Relaxed crystal structures

HfSn2O6 (I4/mmm), relaxed in r2SCAN+rVV10:
{"group": "I4/mmm", "cell": {"a": 3.575, "c": 15.168}, "sites": [["Hf", "2a", 0, 0, 0], ["Sn", "4e", 0, 0, 0.3332], ["O", "4d", 0, 0.5, 0.25], ["O", "8g", 0, 0.5, 0.0834]]}

HfSn2O6 (P42/mnm), relaxed in r2SCAN+rVV10:
{"group": "P4_2/mnm", "cell": {"a": 4.777, "c": 9.618}, "sites": [["Hf", "2a", 0, 0, 0], ["Sn", "4e", 0, 0, 0.3335], ["O", "4f", 0.3068, 0.3068, 0], ["O", "8j", 0.3041, 0.3041, 0.3325]]}

HfSn2O6 (P21/c), relaxed in r2SCAN+rVV10:
{"group": "P2_1/c", "cell": {"a": 15.645, "b": 4.798, "c": 5.707, "beta": 89.84}, "sites": [["Hf", "4e", 0.4163, -0.002, 0.1808], ["Sn", "4e", 0.083, 0.0003, 0.1676], ["Sn", "4e", 0.7511, 0.0023, 0.1699], ["O", "4e", 0.0261, 0.2708, 0.3938], ["O", "4e", 0.359, 0.2834, 0.3878], ["O", "4e", 0.6924, 0.2617, 0.4011], ["O", "4e", 0.1397, 0.7298, 0.3928], ["O", "4e", 0.4765, 0.7314, 0.3985], ["O", "4e", 0.8072, 0.7255, 0.3931]]}

HfSn2O6 (Pbcn), relaxed in r2SCAN+rVV10:
{"group": "Pbcn", "cell": {"a": 4.788, "b": 5.727, "c": 15.835}, "sites": [["Hf", "4c", 0, 0.4924, 0.25], ["Sn", "8d", -0.0005, 0.1558, 0.0833], ["O", "8d", 0.2127, 0.8786, 0.0292], ["O", "8d", 0.7784, 0.4265, 0.1389], ["O", "8d", 0.218, 0.2, 0.1939]]}

HfSn2O6 (P21/c), relaxed in r2SCAN+rVV10:
{"group": "P2_1/c", "cell": {"a": 31.771, "b": 4.8, "c": 5.72, "beta": 95.16}, "sites": [["Sn", "4e", 0.0417, 0.0001, 0.1778], ["Sn", "4e", 0.1251, 0, 0.5334], ["Sn", "4e", 0.2085, 0.001, 0.8884], ["Sn", "4e", 0.2919, -0.0007, 0.2436], ["Hf", "4e", 0.3758, 0.0017, 0.6194], ["Hf", "4e", 0.4583, -0.0021, 0.3041], ["O", "4e", 0.0164, 0.1929, 0.8742], ["O", "4e", 0.0671, 0.8068, 0.4813], ["O", "4e", 0.0997, 0.1935, 0.2302], ["O", "4e", 0.1506, 0.8055, 0.836], ["O", "4e", 0.1829, 0.1957, 0.5869], ["O", "4e", 0.2344, 0.8007, 0.188], ["O", "4e", 0.2658, 0.2027, 0.9461], ["O", "4e", 0.3192, 0.7864, 0.5341], ["O", "4e", 0.348, 0.2093, 0.3088], ["O", "4e", 0.4047, 0.7659, 0.3548], ["O", "4e", 0.4295, 0.2299, 0.5702], ["O", "4e", 0.4875, 0.7738, 0.6016]]}

HfSn2O6 (P21/c), relaxed in r2SCAN+rVV10:
{"group": "P2_1/c", "cell": {"a": 22.321, "b": 5.21, "c": 7.453, "beta": 99.25}, "sites": [["Hf", "4e", 0.0313, 0.2496, 0.1187], ["Hf", "4e", 0.1383, 0.7453, 0.0255], ["Sn", "4e", 0.1979, 0.2444, 0.261], ["Sn", "4e", 0.307, 0.7496, 0.7127], ["Sn", "4e", 0.3621, 0.2498, 0.9378], ["Sn", "4e", 0.4726, 0.75, 0.3876], ["O", "4e", 0.0209, 0.0737, 0.854], ["O", "4e", 0.0554, 0.5748, 0.9876], ["O", "4e", 0.1132, 0.0642, 0.1656], ["O", "4e", 0.1475, 0.5659, 0.2957], ["O", "4e", 0.1889, 0.0832, 0.5036], ["O", "4e", 0.2242, 0.5873, 0.6486], ["O", "4e", 0.279, 0.0782, 0.8289], ["O", "4e", 0.3138, 0.5779, 0.972], ["O", "4e", 0.355, 0.0793, 0.1786], ["O", "4e", 0.3903, 0.5789, 0.3224], ["O", "4e", 0.4443, 0.0783, 0.5032], ["O", "4e", 0.4795, 0.579, 0.6467]]}

HfSn2O6 (Pbcn), relaxed in r2SCAN+rVV10:
{"group": "Pbcn", "cell": {"a": 4.812, "b": 5.696, "c": 15.633}, "sites": [["Hf", "4c", 0, 0.1859, 0.25], ["Sn", "8d", 0.0025, 0.1686, 0.583], ["O", "8d", 0.28, 0.3934, 0.3081], ["O", "8d", 0.2626, 0.399, 0.6419], ["O", "8d", 0.2741, 0.3917, 0.9732]]}

HfSn2O6 (Pnnm), relaxed in r2SCAN+rVV10:
{"group": "Pnnm", "cell": {"a": 14.336, "b": 4.78, "c": 3.199}, "sites": [["Hf", "2a", 0, 0, 0], ["Sn", "4g", 0.3324, 0.0032, 0], ["O", "4g", 0.1028, 0.3087, 0], ["O", "4g", 0.4346, 0.3047, 0], ["O", "4g", 0.7676, 0.3034, 0]]}

HfSn2O6 (Cmmm), relaxed in r2SCAN+rVV10:
{"group": "Cmmm", "cell": {"a": 6.754, "b": 20.269, "c": 3.202}, "sites": [["Hf", "2a", 0, 0, 0], ["Hf", "2c", 0.5, 0, 0.5], ["Sn", "4i", 0, 0.3333, 0], ["Sn", "4j", 0, 0.1678, 0.5], ["O", "4i", 0, 0.1029, 0], ["O", "4i", 0, 0.2321, 0], ["O", "4i", 0, 0.4345, 0], ["O", "4h", 0.1943, 0, 0.5], ["O", "8q", 0.1946, 0.3331, 0.5]]}

HfSn2O6 (Pmn21), relaxed in r2SCAN+rVV10:
{"group": "Pmn2_1", "cell": {"a": 3.204, "b": 28.629, "c": 4.774}, "sites": [["Hf", "2a", 0, 0.0425, 0], ["Hf", "2a", 0, 0.8724, 0.0007], ["Sn", "2a", 0, 0.2115, 0.0033], ["Sn", "2a", 0, 0.3764, 0.0037], ["Sn", "2a", 0, 0.5412, 0.0036], ["Sn", "2a", 0, 0.706, 0.0035], ["O", "2a", 0, 0.095, 0.6975], ["O", "2a", 0, 0.1603, 0.3031], ["O", "2a", 0, 0.2615, 0.6951], ["O", "2a", 0, 0.3264, 0.3119], ["O", "2a", 0, 0.4264, 0.6957], ["O", "2a", 0, 0.4911, 0.3116], ["O", "2a", 0, 0.5912, 0.6956], ["O", "2a", 0, 0.656, 0.3118], ["O", "2a", 0, 0.7561, 0.6965], ["O", "2a", 0, 0.821, 0.3087], ["O", "2a", 0, 0.925, 0.6989], ["O", "2a", 0, 0.99, 0.2998]]}
